Relaxed structures from a DFT study of an adlayer of atomic H on Si-terminated tetragonal MoSi2(112)

They can include metastable forms and reference structures, such as a clean host or a free molecule. Learned potentials proposed many of the starting structures, and made any amorphous part.

A slab (H29Mo24Si60), relaxed in rev-vdW-DF2 with the first 48 atoms held:
113
Lattice="12.8556 0 0 -3.222 9.6417 0 0 0 22.5" pbc="T T F"
Si 3.178 3.18 6
Si 9.606 3.18 6
Si -0.039 6.394 6
Si 6.389 6.394 6
Si 3.172 9.608 6
Si 9.6 9.608 6
Si 5.609 2.397 6.673
Si 12.036 2.397 6.673
Si 2.392 5.611 6.673
Si 8.82 5.611 6.673
Si -0.825 8.825 6.673
Si 5.603 8.825 6.673
Mo 1.581 1.583 7.321
Mo 8.009 1.583 7.321
Mo 4.793 4.797 7.321
Mo 11.22 4.797 7.321
Mo 1.576 8.011 7.321
Mo 8.004 8.011 7.321
Si 3.982 0.769 7.968
Si 10.41 0.769 7.968
Si 0.765 3.983 7.968
Si 7.193 3.983 7.968
Si 3.977 7.197 7.968
Si 10.404 7.197 7.968
Si 3.196 3.199 8.641
Si 9.624 3.199 8.641
Si -0.02 6.413 8.641
Si 6.407 6.413 8.641
Si 3.191 9.627 8.641
Si 9.619 9.627 8.641
Mo 5.597 2.385 9.289
Mo 12.024 2.385 9.289
Mo 2.38 5.599 9.289
Mo 8.808 5.599 9.289
Mo -0.836 8.813 9.289
Mo 5.591 8.813 9.289
Si 1.57 1.571 9.937
Si 7.997 1.571 9.937
Si 4.781 4.785 9.937
Si 11.209 4.785 9.937
Si 1.564 7.999 9.937
Si 7.992 7.999 9.937
Si 4 0.787 10.609
Si 10.428 0.787 10.609
Si 0.784 4.001 10.609
Si 7.212 4.001 10.609
Si 3.995 7.215 10.609
Si 10.423 7.215 10.609
Mo 3.175 9.61 11.203
Mo 3.18 3.2 11.332
Mo 9.581 3.171 11.31
Mo 6.433 6.387 11.323
Mo 9.597 9.636 11.257
Mo 0.021 6.424 11.361
Si 5.558 2.37 11.923
Si 12.028 2.389 11.932
Si 5.56 8.788 11.926
Si 2.358 5.603 12.006
Si 8.848 5.589 11.966
Si -0.885 8.809 11.982
Si 1.548 1.625 12.522
Si 8.045 1.551 12.489
Si 4.841 4.838 12.528
Si 8.052 8.037 12.506
Si 1.646 8.161 12.56
Si 11.175 4.77 12.682
Mo 10.366 0.75 13.227
Mo 3.968 0.862 13.247
Mo 0.768 3.97 13.227
Mo 4.043 7.188 13.209
Mo 10.426 7.255 13.192
Mo 7.197 3.974 13.284
H 11.685 1.88 13.57
H 8.267 5.349 13.644
Si 3.299 3.442 13.821
H 2.315 0.821 13.915
Si 9.82 3.225 13.862
Si -0.234 6.398 13.857
Si 6.332 6.365 13.855
H 2.429 7.5 13.925
Si 6.302 1.214 14.181
H -1.953 8.614 14.247
Si 5.01 9.34 14.427
Si 9.131 9.054 14.45
H 1.842 3.642 14.6
H 8.464 3.68 14.602
H 9.818 1.728 14.655
H 3.762 2.065 14.656
H 0.338 5.081 14.672
H 10.747 0.069 14.796
H 0.326 0.922 14.81
H 4.143 7.813 14.849
H 0.561 7.366 14.922
H 6.56 4.359 14.978
H 7.093 7.049 14.963
Si 3.75 5.505 15.059
Si 0.78 9.055 15.248
Si 0.237 2.478 15.255
Si 10.295 6.263 15.623
Si 6.532 2.865 15.778
H 2.525 5.615 15.932
H 9.01 8.816 15.93
H 5.272 9.357 15.917
H 11.781 2.485 15.986
H -1.667 5.105 16.003
H 4.869 5.301 16.038
H 8.917 5.771 15.991
H 2.004 8.706 16.06
H -0.347 9.071 16.244
H 1.285 2.376 16.339
H 5.29 3.138 16.557
H 7.725 2.932 16.674
H -2.22 7.306 16.651

A slab (H29Mo24Si60), relaxed in rev-vdW-DF2 with the first 48 atoms held:
113
Lattice="12.8556 0 0 -3.222 9.6417 0 0 0 22.5" pbc="T T F"
Si 3.178 3.18 6
Si 9.606 3.18 6
Si -0.039 6.394 6
Si 6.389 6.394 6
Si 3.172 9.608 6
Si 9.6 9.608 6
Si 5.609 2.397 6.673
Si 12.036 2.397 6.673
Si 2.392 5.611 6.673
Si 8.82 5.611 6.673
Si -0.825 8.825 6.673
Si 5.603 8.825 6.673
Mo 1.581 1.583 7.321
Mo 8.009 1.583 7.321
Mo 4.793 4.797 7.321
Mo 11.22 4.797 7.321
Mo 1.576 8.011 7.321
Mo 8.004 8.011 7.321
Si 3.982 0.769 7.968
Si 10.41 0.769 7.968
Si 0.765 3.983 7.968
Si 7.193 3.983 7.968
Si 3.977 7.197 7.968
Si 10.404 7.197 7.968
Si 3.196 3.199 8.641
Si 9.624 3.199 8.641
Si -0.02 6.413 8.641
Si 6.407 6.413 8.641
Si 3.191 9.627 8.641
Si 9.619 9.627 8.641
Mo 5.597 2.385 9.289
Mo 12.024 2.385 9.289
Mo 2.38 5.599 9.289
Mo 8.808 5.599 9.289
Mo -0.836 8.813 9.289
Mo 5.591 8.813 9.289
Si 1.57 1.571 9.937
Si 7.997 1.571 9.937
Si 4.781 4.785 9.937
Si 11.209 4.785 9.937
Si 1.564 7.999 9.937
Si 7.992 7.999 9.937
Si 4 0.787 10.609
Si 10.428 0.787 10.609
Si 0.784 4.001 10.609
Si 7.212 4.001 10.609
Si 3.995 7.215 10.609
Si 10.423 7.215 10.609
Mo 9.598 9.597 11.218
Mo 3.177 3.175 11.272
Mo 9.607 3.21 11.332
Mo -0.039 6.421 11.271
Mo 3.197 9.625 11.303
Mo 6.406 6.392 11.351
Si 5.569 2.361 11.918
Si 5.622 8.799 11.867
Si 2.349 5.62 11.988
Si -0.87 8.874 11.96
Si 12.073 2.32 12.071
Si 8.793 5.619 12.088
Si -1.555 4.791 12.445
Si 8.089 8.043 12.484
Si 7.982 1.545 12.569
Si 1.609 8.05 12.558
Si 1.551 1.597 12.69
Si 4.696 4.833 12.651
Mo 10.358 0.731 13.18
Mo 3.956 0.754 13.19
Mo 7.2 3.943 13.235
Mo 0.782 4.04 13.197
Mo 4.049 7.279 13.225
Mo -2.369 7.291 13.286
Si 9.641 3.101 13.748
Si 3.269 3.291 13.748
Si -0.075 6.426 13.735
Si 6.28 0.032 13.854
H 5.521 3.816 13.878
Si 6.355 6.454 13.86
H 0.7 1.006 14.188
H 1.08 7.291 14.283
Si 9.284 9.474 14.275
H 2.951 6.564 14.439
H 2.114 4.149 14.486
Si 5.369 9.101 14.476
H 10.258 1.881 14.649
H 3.803 2.033 14.594
H 8.378 3.808 14.573
H 6.779 5.025 14.642
H 0.299 5.074 14.617
H 7.269 9.432 14.638
H 10.492 4.065 14.711
H 3.953 0.08 14.845
H 7.278 7.186 14.812
Si -0.753 8.851 14.85
H 9.856 7.426 14.941
Si 6.76 2.126 15.046
Si 10.226 5.74 15.176
Si 0.345 3.063 15.622
H 1.684 0.115 15.743
Si 3.798 6.32 15.827
H 9.136 9.307 15.772
H 7.956 1.924 15.945
H 11.93 2.312 15.895
H 8.959 5.441 15.917
H -0.066 8.034 15.928
H 5.621 2.333 16.003
H 5.425 9.09 15.978
H 1.463 2.161 16.061
H 4.881 5.314 16.052
H -1.54 5.595 16.199
H 2.545 5.661 16.328
H 0.374 4.145 16.669
H 4.012 7.522 16.682

A slab (H29Mo24Si60), relaxed in rev-vdW-DF2 with the first 48 atoms held:
113
Lattice="12.8556 0 0 -3.222 9.6417 0 0 0 22.5" pbc="T T F"
Si 3.178 3.18 6
Si 9.606 3.18 6
Si -0.039 6.394 6
Si 6.389 6.394 6
Si 3.172 9.608 6
Si 9.6 9.608 6
Si 5.609 2.397 6.673
Si 12.036 2.397 6.673
Si 2.392 5.611 6.673
Si 8.82 5.611 6.673
Si -0.825 8.825 6.673
Si 5.603 8.825 6.673
Mo 1.581 1.583 7.321
Mo 8.009 1.583 7.321
Mo 4.793 4.797 7.321
Mo 11.22 4.797 7.321
Mo 1.576 8.011 7.321
Mo 8.004 8.011 7.321
Si 3.982 0.769 7.968
Si 10.41 0.769 7.968
Si 0.765 3.983 7.968
Si 7.193 3.983 7.968
Si 3.977 7.197 7.968
Si 10.404 7.197 7.968
Si 3.196 3.199 8.641
Si 9.624 3.199 8.641
Si -0.02 6.413 8.641
Si 6.407 6.413 8.641
Si 3.191 9.627 8.641
Si 9.619 9.627 8.641
Mo 5.597 2.385 9.289
Mo 12.024 2.385 9.289
Mo 2.38 5.599 9.289
Mo 8.808 5.599 9.289
Mo -0.836 8.813 9.289
Mo 5.591 8.813 9.289
Si 1.57 1.571 9.937
Si 7.997 1.571 9.937
Si 4.781 4.785 9.937
Si 11.209 4.785 9.937
Si 1.564 7.999 9.937
Si 7.992 7.999 9.937
Si 4 0.787 10.609
Si 10.428 0.787 10.609
Si 0.784 4.001 10.609
Si 7.212 4.001 10.609
Si 3.995 7.215 10.609
Si 10.423 7.215 10.609
Mo 3.184 3.194 11.343
Mo 9.614 3.195 11.317
Mo 0.036 6.407 11.342
Mo 6.382 6.407 11.349
Mo 3.174 9.6 11.344
Mo 9.598 9.616 11.302
Si 5.599 2.375 11.905
Si 2.414 5.576 11.936
Si 12.012 2.332 12.034
Si 8.823 5.597 11.964
Si -0.897 8.797 12.003
Si 5.621 8.796 11.953
Si 1.573 1.504 12.515
Si 8.015 1.555 12.538
Si 4.853 4.757 12.528
Si 11.244 4.767 12.495
Si 1.593 8.041 12.538
Si 8.054 8.014 12.587
Mo 4.012 0.791 13.239
Mo 10.384 0.774 13.207
Mo 0.816 4.033 13.237
Mo 7.247 3.974 13.159
Mo 10.453 7.184 13.164
Mo 4.106 7.278 13.423
H 5.199 2.048 13.63
Si 2.999 3.016 13.838
Si 9.514 3.051 13.846
H 8.447 5.088 13.8
H 2.037 5.168 13.8
Si -0.205 6.28 13.844
Si 6.402 0.082 13.88
Si 6.43 6.224 13.857
H 2.381 7.292 13.895
H -1.978 8.456 14.342
Si 9.256 9.192 14.309
H 11.633 1.146 14.374
H 0.738 0.917 14.733
H 7.395 6.844 14.819
H 9.686 0.695 14.864
H 3.936 3.924 14.87
H 6.792 4.015 14.882
H 10.293 4.084 14.879
H 0.312 4.254 14.939
H 0.565 7.223 14.934
H 3.728 1.062 14.996
Si 5.652 8.874 14.972
Si 6.976 2.231 15.053
Si 0.599 2.482 15.234
Si 10.183 5.802 15.239
H 3.976 7.39 15.18
Si 0.541 8.96 15.234
Si 3.972 5.59 15.283
H 8.981 8.982 15.771
H 6.603 8.163 15.885
H 8.16 2.113 15.968
H 5.783 2.255 15.979
H 4.81 9.532 16.03
H -0.648 2.357 16.062
H 2.714 5.501 16.096
H 8.938 5.65 16.083
H -0.695 8.854 16.081
H 1.728 2.432 16.236
H 5.116 5.393 16.24
H -1.559 5.577 16.247
H 1.696 8.762 16.182

A slab (H29Mo24Si60), relaxed in rev-vdW-DF2 with the first 48 atoms held:
113
Lattice="12.8556 0 0 -3.222 9.6417 0 0 0 22.5" pbc="T T F"
Si 3.178 3.18 6
Si 9.606 3.18 6
Si -0.039 6.394 6
Si 6.389 6.394 6
Si 3.172 9.608 6
Si 9.6 9.608 6
Si 5.609 2.397 6.673
Si 12.036 2.397 6.673
Si 2.392 5.611 6.673
Si 8.82 5.611 6.673
Si -0.825 8.825 6.673
Si 5.603 8.825 6.673
Mo 1.581 1.583 7.321
Mo 8.009 1.583 7.321
Mo 4.793 4.797 7.321
Mo 11.22 4.797 7.321
Mo 1.576 8.011 7.321
Mo 8.004 8.011 7.321
Si 3.982 0.769 7.968
Si 10.41 0.769 7.968
Si 0.765 3.983 7.968
Si 7.193 3.983 7.968
Si 3.977 7.197 7.968
Si 10.404 7.197 7.968
Si 3.196 3.199 8.641
Si 9.624 3.199 8.641
Si -0.02 6.413 8.641
Si 6.407 6.413 8.641
Si 3.191 9.627 8.641
Si 9.619 9.627 8.641
Mo 5.597 2.385 9.289
Mo 12.024 2.385 9.289
Mo 2.38 5.599 9.289
Mo 8.808 5.599 9.289
Mo -0.836 8.813 9.289
Mo 5.591 8.813 9.289
Si 1.57 1.571 9.937
Si 7.997 1.571 9.937
Si 4.781 4.785 9.937
Si 11.209 4.785 9.937
Si 1.564 7.999 9.937
Si 7.992 7.999 9.937
Si 4 0.787 10.609
Si 10.428 0.787 10.609
Si 0.784 4.001 10.609
Si 7.212 4.001 10.609
Si 3.995 7.215 10.609
Si 10.423 7.215 10.609
Mo 3.188 3.208 11.302
Mo 9.616 3.16 11.345
Mo -0.007 6.378 11.255
Mo 6.391 6.414 11.301
Mo 3.191 9.591 11.319
Mo 9.589 9.64 11.254
Si 5.576 2.356 11.944
Si 12.045 2.369 11.942
Si 5.598 8.801 11.938
Si 2.349 5.614 11.972
Si 8.818 5.606 12.004
Si -0.893 8.82 11.973
Si 1.591 1.598 12.53
Si 4.81 4.841 12.498
Si 8.088 8.062 12.543
Si 8.025 1.555 12.579
Si -1.545 4.835 12.564
Si 1.453 8.034 12.693
Mo -2.405 7.194 13.142
Mo 3.94 0.8 13.187
Mo 0.794 3.957 13.191
Mo 7.159 3.966 13.173
Mo 10.367 0.779 13.28
Mo 4.064 7.277 13.355
H 11.696 1.907 13.571
Si 6.299 0.055 13.83
Si 3.282 3.349 13.767
Si 9.688 3.4 13.835
Si 6.386 6.41 13.768
Si -0.086 6.59 13.852
H 2.37 7.3 13.985
H 2.659 0.39 14.32
H 6.045 3.353 14.437
H -1.975 8.402 14.4
H 3.97 2.093 14.545
H 7.493 7.17 14.462
Si 9.246 9.036 14.477
H 9.854 1.946 14.64
H 1.862 3.722 14.594
H 8.246 3.797 14.557
H 6.931 5.075 14.573
H 0.506 5.222 14.554
H 0.431 0.847 14.724
H 10.957 0.284 14.847
Si 5.639 8.945 14.853
Si 6.785 2.009 15.104
Si 3.87 5.356 15.06
Si 10.239 5.5 15.06
H 4.001 7.236 15.103
Si 0.322 2.46 15.205
Si 0.699 9.43 15.628
H 8.072 0.084 15.87
H 8.016 2.205 15.927
H 6.412 8.136 15.864
H 9.027 8.736 15.935
H 11.904 2.374 15.998
H -1.474 5.142 15.974
H 5.042 5.067 15.954
H 2.672 5.433 15.964
H 9.04 5.558 15.985
H -0.363 8.428 15.965
H 5.678 2.091 16.117
H 1.987 8.757 16.057
H 1.41 2.269 16.233
H 3.75 0.913 16.602

A slab (H29Mo24Si60), relaxed in rev-vdW-DF2 with the first 48 atoms held:
113
Lattice="12.8556 0 0 -3.222 9.6417 0 0 0 22.5" pbc="T T F"
Si 3.178 3.18 6
Si 9.606 3.18 6
Si -0.039 6.394 6
Si 6.389 6.394 6
Si 3.172 9.608 6
Si 9.6 9.608 6
Si 5.609 2.397 6.673
Si 12.036 2.397 6.673
Si 2.392 5.611 6.673
Si 8.82 5.611 6.673
Si -0.825 8.825 6.673
Si 5.603 8.825 6.673
Mo 1.581 1.583 7.321
Mo 8.009 1.583 7.321
Mo 4.793 4.797 7.321
Mo 11.22 4.797 7.321
Mo 1.576 8.011 7.321
Mo 8.004 8.011 7.321
Si 3.982 0.769 7.968
Si 10.41 0.769 7.968
Si 0.765 3.983 7.968
Si 7.193 3.983 7.968
Si 3.977 7.197 7.968
Si 10.404 7.197 7.968
Si 3.196 3.199 8.641
Si 9.624 3.199 8.641
Si -0.02 6.413 8.641
Si 6.407 6.413 8.641
Si 3.191 9.627 8.641
Si 9.619 9.627 8.641
Mo 5.597 2.385 9.289
Mo 12.024 2.385 9.289
Mo 2.38 5.599 9.289
Mo 8.808 5.599 9.289
Mo -0.836 8.813 9.289
Mo 5.591 8.813 9.289
Si 1.57 1.571 9.937
Si 7.997 1.571 9.937
Si 4.781 4.785 9.937
Si 11.209 4.785 9.937
Si 1.564 7.999 9.937
Si 7.992 7.999 9.937
Si 4 0.787 10.609
Si 10.428 0.787 10.609
Si 0.784 4.001 10.609
Si 7.212 4.001 10.609
Si 3.995 7.215 10.609
Si 10.423 7.215 10.609
Mo 3.163 9.612 11.247
Mo 3.178 3.191 11.326
Mo 6.409 6.413 11.333
Mo 9.6 9.62 11.283
Mo 9.615 3.176 11.373
Mo 0.032 6.428 11.369
Si 5.591 2.378 11.866
Si 2.405 5.594 11.912
Si 12.034 2.337 11.968
Si 8.797 5.602 11.968
Si -0.887 8.823 12.005
Si 5.557 8.784 11.958
Si 1.587 1.533 12.515
Si 7.971 1.516 12.532
Si 4.828 4.798 12.527
Si 11.248 4.773 12.484
Si 8.034 8.048 12.533
Si 1.662 8.11 12.56
Mo 0.813 4.021 13.223
Mo 7.209 4.023 13.203
Mo 10.435 7.213 13.186
Mo 10.394 0.763 13.26
Mo 4.068 0.859 13.299
Mo 4.057 7.128 13.28
H 11.673 1.949 13.622
H 5.125 2.193 13.719
H 2.09 5.139 13.694
Si 3.005 3.068 13.837
H 8.364 5.181 13.85
Si -0.221 6.333 13.845
Si 9.408 3.167 13.877
Si 6.368 6.32 13.861
H 2.398 7.41 13.917
H -1.832 8.528 14.231
Si 6.457 0.917 14.36
Si 9.248 9.084 14.433
Si 5.177 9.164 14.528
H 0.484 0.934 14.731
H 9.803 1.781 14.709
H 0.181 4.874 14.714
H 10.919 0.143 14.817
H 3.859 4.018 14.939
H 10.257 4.131 14.892
H 6.649 4.271 14.943
H 0.581 7.228 14.932
H 3.507 1.091 14.979
H 7.109 7.04 14.964
H 4.083 7.652 14.963
Si 0.52 2.514 15.224
Si 3.864 5.691 15.283
Si 10.154 5.881 15.27
Si 0.636 8.973 15.25
Si 6.811 2.8 15.702
H 9.169 8.849 15.924
H -0.752 2.513 16.036
H 5.551 8.969 15.982
H 2.595 5.652 16.093
H 8.899 5.741 16.098
H -0.589 8.833 16.11
H 1.793 8.753 16.194
H 1.603 2.299 16.256
H -1.614 5.624 16.295
H 4.976 5.564 16.29
H 8.033 2.89 16.566
H 5.635 3.106 16.584
